Relaxed surfaces of Co10Pt20BP4 (P4/m)

Miller indices refer to the conventional cell with roughly a = 8.6 Å, c = 6.7 Å. A slab's termination, or an adsorbate's site, needn't be the most stable one. Unless it was free, the lattice is the bulk crystal's, which may come from another functional.

A (001) slab (2 B, 20 Co, 8 P and 40 Pt atoms, net moment 51.1 μB), relaxed in r2SCAN with the first 36 atoms held:
70
Lattice="8.6047 0 0 0 8.6047 0 0 0 27.5568" pbc="T T F"
B 0 0 6.974
Pt 1.795 0.913 7.3
Pt 7.692 1.795 7.3
Pt 0.913 6.81 7.3
Pt 6.81 7.692 7.3
Pt 4.302 0 7.448
Pt 5.136 2.571 7.447
Pt 2.571 3.469 7.447
Pt 0 4.302 7.448
Pt 6.034 5.136 7.447
Pt 3.469 6.034 7.447
Co 0 0 9.164
Co 6.038 0.85 9.179
Co 3.416 1.723 9.172
Co 0.85 2.567 9.179
Co 6.882 3.416 9.172
Co 4.302 4.302 9.173
Co 1.723 5.188 9.172
Co 7.754 6.038 9.179
Co 5.188 6.882 9.172
Co 2.567 7.754 9.179
Pt 4.302 0 11.036
Pt 5.162 2.573 11.044
Pt 2.573 3.443 11.044
Pt 0 4.302 11.036
Pt 6.031 5.162 11.044
Pt 3.443 6.031 11.044
Pt 1.685 0.844 11.105
Pt 7.761 1.685 11.105
Pt 0.844 6.919 11.105
Pt 6.919 7.761 11.105
B 0 0 12.528
P 3.416 1.71 12.528
P 6.895 3.416 12.528
P 1.71 5.188 12.528
P 5.188 6.895 12.528
Pt 4.302 0 14.037
Pt 1.688 0.846 13.951
Pt 7.758 1.688 13.951
Pt 5.162 2.579 14.028
Pt 2.579 3.442 14.028
Pt 0 4.302 14.037
Pt 6.026 5.162 14.028
Pt 3.442 6.026 14.028
Pt 0.846 6.917 13.951
Pt 6.917 7.758 13.951
Co 0 0 15.812
Co 6.053 0.839 15.867
Co 3.405 1.729 15.855
Co 0.839 2.552 15.867
Co 6.876 3.405 15.855
Co 4.302 4.302 15.917
Co 1.729 5.199 15.855
Co 7.766 6.053 15.867
Co 5.199 6.876 15.855
Co 2.552 7.766 15.867
Pt 4.302 0 17.727
Pt 1.676 0.854 17.684
Pt 7.75 1.676 17.684
Pt 0 4.302 17.727
Pt 0.854 6.928 17.684
Pt 6.928 7.75 17.684
Pt 5.138 2.568 17.786
Pt 2.568 3.467 17.786
Pt 6.036 5.138 17.786
Pt 3.467 6.036 17.786
P 3.338 1.67 19.046
P 6.934 3.338 19.046
P 1.67 5.267 19.046
P 5.267 6.934 19.046

A (001) slab with H2O added as an adsorbate (2 B, 20 Co, 2 H, 1 O, 8 P and 40 Pt atoms, net moment 50.8 μB), relaxed in r2SCAN with the first 39 atoms held:
73
Lattice="8.6047 0 0 0 8.6047 0 0 0 27.5568" pbc="T T F"
P 3.339 1.671 6.017
P 6.934 3.339 6.017
P 1.671 5.266 6.017
P 5.266 6.934 6.017
Pt 4.302 0 7.336
Pt 5.138 2.569 7.28
Pt 2.569 3.467 7.28
Pt 0 4.302 7.336
Pt 6.036 5.138 7.28
Pt 3.467 6.036 7.28
Pt 1.677 0.855 7.38
Pt 7.75 1.677 7.38
Pt 0.855 6.928 7.38
Pt 6.928 7.75 7.38
Co 0 0 9.246
Co 6.049 0.84 9.195
Co 3.406 1.729 9.209
Co 0.84 2.556 9.195
Co 6.876 3.406 9.209
Co 4.302 4.302 9.151
Co 1.729 5.198 9.209
Co 7.765 6.049 9.195
Co 5.198 6.876 9.209
Co 2.556 7.765 9.195
Pt 4.302 0 11.036
Pt 5.162 2.573 11.044
Pt 2.573 3.443 11.044
Pt 0 4.302 11.036
Pt 6.031 5.162 11.044
Pt 3.443 6.031 11.044
Pt 1.685 0.844 11.105
Pt 7.761 1.685 11.105
Pt 0.844 6.919 11.105
Pt 6.919 7.761 11.105
B 0 0 12.528
P 3.416 1.71 12.528
P 6.895 3.416 12.528
P 1.71 5.188 12.528
P 5.188 6.895 12.528
Pt 1.681 0.845 13.965
Pt 7.759 1.687 13.976
Pt 5.16 2.577 13.989
Pt 2.578 3.445 13.995
Pt 0.001 4.304 13.997
Pt 6.028 5.163 13.983
Pt 3.441 6.03 13.987
Pt 0.841 6.922 13.974
Pt 6.922 7.764 13.968
Pt 4.303 8.604 13.999
Co 0.001 0.001 15.9
Co 6.026 0.858 15.87
Co 3.418 1.723 15.874
Co 0.856 2.574 15.871
Co 6.864 3.444 15.882
Co 4.324 4.321 15.879
Co 1.727 5.192 15.876
Co 7.723 6.024 15.878
Co 5.19 6.851 15.883
Co 2.574 7.749 15.87
Pt 5.132 2.563 17.603
Pt 2.581 3.47 17.593
Pt 0.01 4.302 17.594
Pt 6.018 5.143 17.65
Pt 3.448 6.038 17.609
Pt 4.301 8.597 17.591
Pt 1.796 0.914 17.748
Pt 7.693 1.805 17.743
Pt 0.899 6.816 17.746
Pt 6.81 7.71 17.745
B 0 0.011 18.094
H 6.74 4.076 20.187
O 6.345 4.956 20.193
H 7.095 5.559 20.27

A (001) slab with H2O added as an adsorbate (2 B, 20 Co, 2 H, 1 O, 8 P and 40 Pt atoms, net moment 50.7 μB), relaxed in r2SCAN with the first 36 atoms held:
73
Lattice="8.6047 0 0 0 8.6047 0 0 0 27.5568" pbc="T T F"
B 0 0 6.974
Pt 1.795 0.913 7.3
Pt 7.692 1.795 7.3
Pt 0.913 6.81 7.3
Pt 6.81 7.692 7.3
Pt 4.302 0 7.448
Pt 5.136 2.571 7.447
Pt 2.571 3.469 7.447
Pt 0 4.302 7.448
Pt 6.034 5.136 7.447
Pt 3.469 6.034 7.447
Co 0 0 9.164
Co 6.038 0.85 9.179
Co 3.416 1.723 9.172
Co 0.85 2.567 9.179
Co 6.882 3.416 9.172
Co 4.302 4.302 9.173
Co 1.723 5.188 9.172
Co 7.754 6.038 9.179
Co 5.188 6.882 9.172
Co 2.567 7.754 9.179
Pt 4.302 0 11.036
Pt 5.162 2.573 11.044
Pt 2.573 3.443 11.044
Pt 0 4.302 11.036
Pt 6.031 5.162 11.044
Pt 3.443 6.031 11.044
Pt 1.685 0.844 11.105
Pt 7.761 1.685 11.105
Pt 0.844 6.919 11.105
Pt 6.919 7.761 11.105
B 0 0 12.528
P 3.416 1.71 12.528
P 6.895 3.416 12.528
P 1.71 5.188 12.528
P 5.188 6.895 12.528
Pt 1.688 0.843 13.944
Pt 6.913 7.76 13.949
Pt 4.3 0 14.017
Pt 7.758 1.691 13.95
Pt 5.157 2.582 14.029
Pt 2.583 3.444 14.024
Pt 0.001 4.301 14.015
Pt 6.019 5.157 14.021
Pt 3.445 6.021 14.025
Pt 0.843 6.913 13.951
Co 0.001 0.001 15.81
Co 6.901 3.425 15.844
Co 1.705 5.179 15.846
Co 5.181 6.9 15.848
Co 6.031 0.833 15.861
Co 3.401 1.695 15.855
Co 0.844 2.559 15.863
Co 4.298 4.303 15.906
Co 7.763 6.034 15.859
Co 2.565 7.773 15.865
Pt 1.676 0.855 17.687
Pt 7.742 1.679 17.655
Pt 5.131 2.567 17.749
Pt 8.603 4.299 17.741
Pt 0.855 6.919 17.655
Pt 6.924 7.745 17.663
Pt 2.567 3.47 17.759
Pt 6.033 5.13 17.755
Pt 3.472 6.033 17.757
Pt 4.3 8.602 17.752
P 3.341 1.691 19.047
P 6.918 3.326 19.04
P 1.682 5.275 19.041
P 5.279 6.917 19.044
H 8.394 0.68 20.318
H 0.542 7.971 20.359
O 0.59 0.277 20.673

A (001) slab with H2O added as an adsorbate (2 B, 20 Co, 2 H, 1 O, 8 P and 40 Pt atoms, net moment 51 μB), relaxed in r2SCAN with the first 39 atoms held:
73
Lattice="8.6047 0 0 0 8.6047 0 0 0 27.5568" pbc="T T F"
P 3.339 1.671 6.017
P 6.934 3.339 6.017
P 1.671 5.266 6.017
P 5.266 6.934 6.017
Pt 4.302 0 7.336
Pt 5.138 2.569 7.28
Pt 2.569 3.467 7.28
Pt 0 4.302 7.336
Pt 6.036 5.138 7.28
Pt 3.467 6.036 7.28
Pt 1.677 0.855 7.38
Pt 7.75 1.677 7.38
Pt 0.855 6.928 7.38
Pt 6.928 7.75 7.38
Co 0 0 9.246
Co 6.049 0.84 9.195
Co 3.406 1.729 9.209
Co 0.84 2.556 9.195
Co 6.876 3.406 9.209
Co 4.302 4.302 9.151
Co 1.729 5.198 9.209
Co 7.765 6.049 9.195
Co 5.198 6.876 9.209
Co 2.556 7.765 9.195
Pt 4.302 0 11.036
Pt 5.162 2.573 11.044
Pt 2.573 3.443 11.044
Pt 0 4.302 11.036
Pt 6.031 5.162 11.044
Pt 3.443 6.031 11.044
Pt 1.685 0.844 11.105
Pt 7.761 1.685 11.105
Pt 0.844 6.919 11.105
Pt 6.919 7.761 11.105
B 0 0 12.528
P 3.416 1.71 12.528
P 6.895 3.416 12.528
P 1.71 5.188 12.528
P 5.188 6.895 12.528
Pt 4.301 0 13.994
Pt 1.683 0.842 13.969
Pt 7.762 1.684 13.972
Pt 5.164 2.578 13.99
Pt 2.577 3.44 13.99
Pt 0 4.302 13.995
Pt 6.027 5.166 13.99
Pt 3.439 6.027 13.99
Pt 0.841 6.921 13.97
Pt 6.921 7.763 13.972
Co 6.033 0.856 15.865
Co 3.437 1.723 15.873
Co 0.859 2.565 15.871
Co 6.88 3.446 15.872
Co 4.301 4.304 15.872
Co 1.723 5.165 15.873
Co 7.755 6.036 15.871
Co 5.159 6.878 15.872
Co 2.562 7.752 15.87
Co 0.008 8.603 15.927
Pt 4.301 0 17.591
Pt 5.163 2.578 17.591
Pt 2.579 3.442 17.596
Pt 0 4.301 17.596
Pt 6.026 5.163 17.595
Pt 3.439 6.027 17.594
Pt 1.763 0.884 17.74
Pt 7.72 1.764 17.721
Pt 0.883 6.841 17.739
Pt 6.84 7.719 17.719
B 0.002 8.603 18.472
O 8.519 0.018 20.187
H 8.2 0.912 20.397
H 7.791 8.011 20.392

A (001) slab with NH3 added as an adsorbate (2 B, 20 Co, 3 H, 1 N, 8 P and 40 Pt atoms, net moment 51 μB), relaxed in r2SCAN with the first 39 atoms held:
74
Lattice="8.6047 0 0 0 8.6047 0 0 0 27.5568" pbc="T T F"
P 3.339 1.671 6.017
P 6.934 3.339 6.017
P 1.671 5.266 6.017
P 5.266 6.934 6.017
Pt 4.302 0 7.336
Pt 5.138 2.569 7.28
Pt 2.569 3.467 7.28
Pt 0 4.302 7.336
Pt 6.036 5.138 7.28
Pt 3.467 6.036 7.28
Pt 1.677 0.855 7.38
Pt 7.75 1.677 7.38
Pt 0.855 6.928 7.38
Pt 6.928 7.75 7.38
Co 0 0 9.246
Co 6.049 0.84 9.195
Co 3.406 1.729 9.209
Co 0.84 2.556 9.195
Co 6.876 3.406 9.209
Co 4.302 4.302 9.151
Co 1.729 5.198 9.209
Co 7.765 6.049 9.195
Co 5.198 6.876 9.209
Co 2.556 7.765 9.195
Pt 4.302 0 11.036
Pt 5.162 2.573 11.044
Pt 2.573 3.443 11.044
Pt 0 4.302 11.036
Pt 6.031 5.162 11.044
Pt 3.443 6.031 11.044
Pt 1.685 0.844 11.105
Pt 7.761 1.685 11.105
Pt 0.844 6.919 11.105
Pt 6.919 7.761 11.105
B 0 0 12.528
P 3.416 1.71 12.528
P 6.895 3.416 12.528
P 1.71 5.188 12.528
P 5.188 6.895 12.528
Pt 4.302 0 13.997
Pt 1.684 0.841 13.971
Pt 7.763 1.684 13.971
Pt 5.166 2.577 13.993
Pt 2.578 3.438 13.993
Pt 0 4.301 13.997
Pt 6.027 5.165 13.992
Pt 3.439 6.026 13.992
Pt 0.841 6.92 13.972
Pt 6.921 7.763 13.971
Co 8.604 0.001 15.926
Co 6.038 0.856 15.869
Co 3.447 1.724 15.875
Co 0.855 2.565 15.869
Co 6.879 3.447 15.875
Co 4.302 4.302 15.875
Co 1.724 5.157 15.874
Co 7.748 6.037 15.868
Co 5.157 6.88 15.874
Co 2.566 7.749 15.868
Pt 4.302 -0.001 17.594
Pt 5.17 2.58 17.596
Pt 2.58 3.434 17.596
Pt 0 4.302 17.594
Pt 6.024 5.169 17.596
Pt 3.434 6.024 17.596
Pt 1.754 0.875 17.721
Pt 7.728 1.754 17.722
Pt 0.876 6.85 17.718
Pt 6.849 7.727 17.719
B 8.602 0 18.552
N 8.597 0 20.192
H 7.64 0.036 20.535
H 0.503 0.809 20.538
H 0.439 7.756 20.536

A (001) slab with NH3 added as an adsorbate (2 B, 20 Co, 3 H, 1 N, 8 P and 40 Pt atoms, net moment 50.6 μB), relaxed in r2SCAN with the first 39 atoms held:
74
Lattice="8.6047 0 0 0 8.6047 0 0 0 27.5568" pbc="T T F"
P 3.339 1.671 6.017
P 6.934 3.339 6.017
P 1.671 5.266 6.017
P 5.266 6.934 6.017
Pt 4.302 0 7.336
Pt 5.138 2.569 7.28
Pt 2.569 3.467 7.28
Pt 0 4.302 7.336
Pt 6.036 5.138 7.28
Pt 3.467 6.036 7.28
Pt 1.677 0.855 7.38
Pt 7.75 1.677 7.38
Pt 0.855 6.928 7.38
Pt 6.928 7.75 7.38
Co 0 0 9.246
Co 6.049 0.84 9.195
Co 3.406 1.729 9.209
Co 0.84 2.556 9.195
Co 6.876 3.406 9.209
Co 4.302 4.302 9.151
Co 1.729 5.198 9.209
Co 7.765 6.049 9.195
Co 5.198 6.876 9.209
Co 2.556 7.765 9.195
Pt 4.302 0 11.036
Pt 5.162 2.573 11.044
Pt 2.573 3.443 11.044
Pt 0 4.302 11.036
Pt 6.031 5.162 11.044
Pt 3.443 6.031 11.044
Pt 1.685 0.844 11.105
Pt 7.761 1.685 11.105
Pt 0.844 6.919 11.105
Pt 6.919 7.761 11.105
B 0 0 12.528
P 3.416 1.71 12.528
P 6.895 3.416 12.528
P 1.71 5.188 12.528
P 5.188 6.895 12.528
Pt 4.301 0.003 13.995
Pt 1.685 0.839 13.976
Pt 7.761 1.68 13.963
Pt 5.16 2.58 13.998
Pt 2.576 3.44 13.99
Pt 0.004 4.304 13.999
Pt 6.029 5.16 13.99
Pt 3.442 6.029 13.985
Pt 0.839 6.925 13.965
Pt 6.915 7.758 13.979
Co 8.602 0.003 15.899
Co 6.027 0.855 15.87
Co 3.413 1.719 15.876
Co 0.854 2.569 15.865
Co 6.888 3.416 15.871
Co 4.283 4.337 15.878
Co 1.767 5.204 15.884
Co 7.751 6.03 15.867
Co 5.139 6.863 15.886
Co 2.593 7.705 15.882
Pt 4.301 0.022 17.606
Pt 5.134 2.588 17.588
Pt 2.565 3.439 17.602
Pt 0.017 4.302 17.584
Pt 6.056 5.128 17.599
Pt 1.783 0.896 17.741
Pt 7.688 1.801 17.749
Pt 3.465 6.024 17.702
Pt 0.886 6.817 17.743
Pt 6.792 7.695 17.739
B 8.582 0.003 18.094
N 3.6 5.984 19.953
H 4.41 6.515 20.249
H 3.693 5.027 20.273
H 2.766 6.393 20.358

A (001) slab (2 B, 20 Co, 8 P and 40 Pt atoms, net moment 50.8 μB), relaxed in r2SCAN with the first 39 atoms held:
70
Lattice="8.6047 0 0 0 8.6047 0 0 0 27.5568" pbc="T T F"
P 3.339 1.671 6.017
P 6.934 3.339 6.017
P 1.671 5.266 6.017
P 5.266 6.934 6.017
Pt 4.302 0 7.336
Pt 5.138 2.569 7.28
Pt 2.569 3.467 7.28
Pt 0 4.302 7.336
Pt 6.036 5.138 7.28
Pt 3.467 6.036 7.28
Pt 1.677 0.855 7.38
Pt 7.75 1.677 7.38
Pt 0.855 6.928 7.38
Pt 6.928 7.75 7.38
Co 0 0 9.246
Co 6.049 0.84 9.195
Co 3.406 1.729 9.209
Co 0.84 2.556 9.195
Co 6.876 3.406 9.209
Co 4.302 4.302 9.151
Co 1.729 5.198 9.209
Co 7.765 6.049 9.195
Co 5.198 6.876 9.209
Co 2.556 7.765 9.195
Pt 4.302 0 11.036
Pt 5.162 2.573 11.044
Pt 2.573 3.443 11.044
Pt 0 4.302 11.036
Pt 6.031 5.162 11.044
Pt 3.443 6.031 11.044
Pt 1.685 0.844 11.105
Pt 7.761 1.685 11.105
Pt 0.844 6.919 11.105
Pt 6.919 7.761 11.105
B 0 0 12.528
P 3.416 1.71 12.528
P 6.895 3.416 12.528
P 1.71 5.188 12.528
P 5.188 6.895 12.528
Pt 4.302 0 13.996
Pt 1.682 0.844 13.97
Pt 7.761 1.683 13.97
Pt 5.162 2.576 13.99
Pt 2.576 3.443 13.991
Pt 0 4.303 13.996
Pt 6.028 5.162 13.991
Pt 3.442 6.029 13.991
Pt 0.844 6.922 13.97
Pt 6.922 7.761 13.97
Co 0 0 15.902
Co 6.03 0.854 15.875
Co 3.419 1.724 15.877
Co 0.853 2.575 15.875
Co 6.88 3.42 15.877
Co 4.302 4.303 15.871
Co 1.724 5.186 15.877
Co 7.751 6.031 15.875
Co 5.185 6.881 15.877
Co 2.574 7.751 15.874
Pt 4.302 0 17.601
Pt 5.136 2.573 17.6
Pt 2.573 3.469 17.6
Pt 0 4.303 17.601
Pt 6.031 5.137 17.6
Pt 3.468 6.032 17.6
Pt 7.693 1.795 17.75
Pt 0.912 6.811 17.75
Pt 6.81 7.693 17.75
Pt 1.794 0.912 17.75
B 0 0 18.086
